Relaxed structures from a DFT study of gaseous LaMe2(OH); name: hydroxodimethyllanthanum

They can include metastable forms and fragments. An ion may have rearranged or come apart. Learned potentials proposed many of the starting structures.

The neutral form of LaMe2(OH) (2 C, 7 H, 1 La and 1 O atoms, singlet), relaxed in ωB97X-D3(BJ):
11
pbc="F F F"
La 0.854 -0.172 0.544
C 0.742 -0.44 -1.95
H 0.439 -1.456 -2.246
H 1.674 -0.218 -2.487
H -0.019 0.235 -2.366
C -1.451 -0.574 1.453
H -2.178 0.054 0.917
H -1.784 -1.612 1.304
H -1.58 -0.349 2.52
O 1.559 1.804 1.078
H 1.743 2.728 1.232

The cation of LaMe2(OH) (2 C, 7 H, 1 La and 1 O atoms, charge +1, doublet), relaxed in ωB97X-D3(BJ):
11
pbc="F F F"
La 1.015 -0.419 0.911
C 0.65 -0.536 -1.902
H 0.957 -1.491 -2.315
H 1.28 0.336 -2.058
H -0.397 -0.39 -1.64
C -1.377 -0.413 1.204
H -1.901 0.412 0.711
H -1.859 -1.349 0.89
H -1.576 -0.301 2.281
O 1.534 1.602 0.94
H 1.673 2.55 0.979

The anion of LaMe2(OH) (2 C, 7 H, 1 La and 1 O atoms, charge -1, doublet), relaxed in ωB97X-D3(BJ):
11
pbc="F F F"
La 0.907 -0.28 0.574
C 0.712 -0.414 -1.977
H 0.641 -1.463 -2.309
H 1.573 0.026 -2.503
H -0.186 0.098 -2.355
C -1.49 -0.546 1.439
H -2.229 -0.116 0.746
H -1.748 -1.611 1.554
H -1.657 -0.072 2.417
O 1.569 1.762 1.081
H 1.909 2.616 1.334

The neutral form of LaMe(OH) (1 C, 4 H, 1 La and 1 O atoms, doublet), relaxed in ωB97X-D3(BJ):
7
pbc="F F F"
La -1.158 0.62 -0.843
C 0.305 -1.264 -0.149
H 0.087 -2.186 -0.711
H 0.191 -1.514 0.916
H 1.372 -1.05 -0.302
O -0.574 2.349 0.269
H -0.224 3.045 0.821

The cation of LaMe(OH) (1 C, 4 H, 1 La and 1 O atoms, charge +1, singlet), relaxed in ωB97X-D3(BJ):
7
pbc="F F F"
La -1.146 0.601 -0.895
C 0.277 -1.199 -0.15
H 0.094 -2.145 -0.683
H 0.149 -1.413 0.921
H 1.345 -0.969 -0.278
O -0.533 2.217 0.256
H -0.187 2.907 0.828

The anion of LaMe(OH) (1 C, 4 H, 1 La and 1 O atoms, charge -1, singlet), relaxed in ωB97X-D3(BJ):
7
pbc="F F F"
La -1.126 0.557 -0.916
C 0.389 -1.287 -0.085
H 0.17 -2.216 -0.639
H 0.252 -1.514 0.984
H 1.458 -1.071 -0.235
O -0.67 2.367 0.203
H -0.473 3.164 0.688
